Relaxed structures: Fm-3m Pt(110) on P-4m2 InGaP2(100) [zincblende (110)]

2 cells of Pt(110) on 1 of InGaP2(100), with [001] along [010]; the film is strained by +2.6% and +1.2% in the plane and −1.9% along its normal. The learned potential PET-MAD placed the film on the substrate, for up to three pairs of terminations. DFT then relaxed up to 6 Å on each side of the interface, with the rest of the substrate held and the rest of the film rigid, and the same atoms of each slab alone.

The interface (Ga6In6P12Pt18), relaxed in r2SCAN+rVV10:
42
Lattice="3.9847 0 0 0 5.7092 0 0 0 48" pbc="T T F"
P 1.987 3.951 6.971
In 3.978 5.305 7.537
P 0.001 1.534 9.11
Ga 1.994 2.845 9.081
P 1.992 4.134 11.11
In 0.001 5.697 11.142
P 0 1.548 13.111
Ga 1.992 2.855 13.111
In 0 0 15.103
P 1.992 4.161 15.103
P 0 1.548 17.096
Ga 1.992 2.855 17.096
In 0 0 19.088
P 1.992 4.161 19.088
P 0 1.548 21.081
Ga 1.992 2.855 21.081
In 0 0 23.073
P 1.992 4.161 23.073
Ga 2.005 2.816 24.998
P 0.012 1.553 25.114
P 2.013 4.278 26.797
In 0.021 0.063 27.165
Ga 1.952 3.716 29.032
P 2.302 1.234 29.383
Pt 0.218 5.627 29.891
Pt 3.956 2.824 30.266
Pt 2.016 4.271 31.584
Pt 2.009 1.352 31.659
Pt 0.022 2.832 33.035
Pt 0.026 5.665 32.978
Pt 2.03 1.395 34.348
Pt 2.02 4.262 34.331
Pt 0.035 2.831 35.735
Pt 0.035 5.685 35.735
Pt 2.027 1.403 37.067
Pt 2.027 4.258 37.067
Pt 0.037 2.831 38.409
Pt 0.037 5.686 38.409
Pt 2.035 1.404 39.913
Pt 2.035 4.258 39.913
Pt 0.044 2.83 41.026
Pt 0.044 5.684 41.026

The strained slab of Fm-3m Pt(110) alone (Pt18), relaxed in r2SCAN+rVV10:
18
Lattice="3.9847 0 0 0 5.7092 0 0 0 24" pbc="T T F"
Pt 0.061 0.026 6.718
Pt 0.061 2.88 6.718
Pt 2.051 1.453 7.826
Pt 2.051 4.307 7.825
Pt 0.051 0.026 9.336
Pt 0.051 2.88 9.336
Pt 2.041 1.453 10.637
Pt 2.041 4.307 10.636
Pt 0.047 0.025 12.014
Pt 0.047 2.88 12.014
Pt 2.04 1.452 13.347
Pt 2.04 4.307 13.347
Pt 0.05 0.026 14.688
Pt 0.05 2.88 14.688
Pt 2.048 1.453 16.193
Pt 2.048 4.308 16.193
Pt 0.057 0.024 17.305
Pt 0.057 2.879 17.305

The interface (Ga6In6P12Pt18), relaxed in r2SCAN+rVV10:
42
Lattice="3.9847 0 0 0 5.7092 0 0 0 48" pbc="T T F"
P 3.98 1.449 6.621
Ga 1.989 2.497 7.315
In 0.002 0.016 8.758
P 1.992 4.179 8.932
P 0.002 1.523 10.841
Ga 1.995 2.837 10.906
In 0 0 12.864
P 1.992 4.161 12.864
P 0 1.548 14.857
Ga 1.992 2.855 14.857
In 0 0 16.849
P 1.992 4.161 16.849
P 0 1.548 18.841
Ga 1.992 2.855 18.841
In 0 0 20.834
P 1.992 4.161 20.834
P 0 1.548 22.826
Ga 1.992 2.855 22.826
In 3.981 0.007 24.847
P 1.989 4.191 24.773
Ga 1.984 2.869 26.703
P 3.978 1.556 26.837
P 2.021 3.807 28.892
In 0.002 0.913 29.29
Pt 1.99 5.272 30.548
Pt 1.996 2.38 30.591
Pt 0.002 3.801 32.022
Pt 0.002 0.947 32.055
Pt 1.995 2.37 33.364
Pt 1.994 5.218 33.356
Pt 0.001 0.938 34.734
Pt 0.001 3.792 34.729
Pt 1.993 2.363 36.1
Pt 1.993 5.218 36.1
Pt 0.001 0.936 37.433
Pt 0.001 3.791 37.433
Pt 1.995 2.364 38.774
Pt 1.995 5.219 38.774
Pt 0.009 0.936 40.278
Pt 0.009 3.791 40.278
Pt 2.002 2.362 41.391
Pt 2.002 5.217 41.391
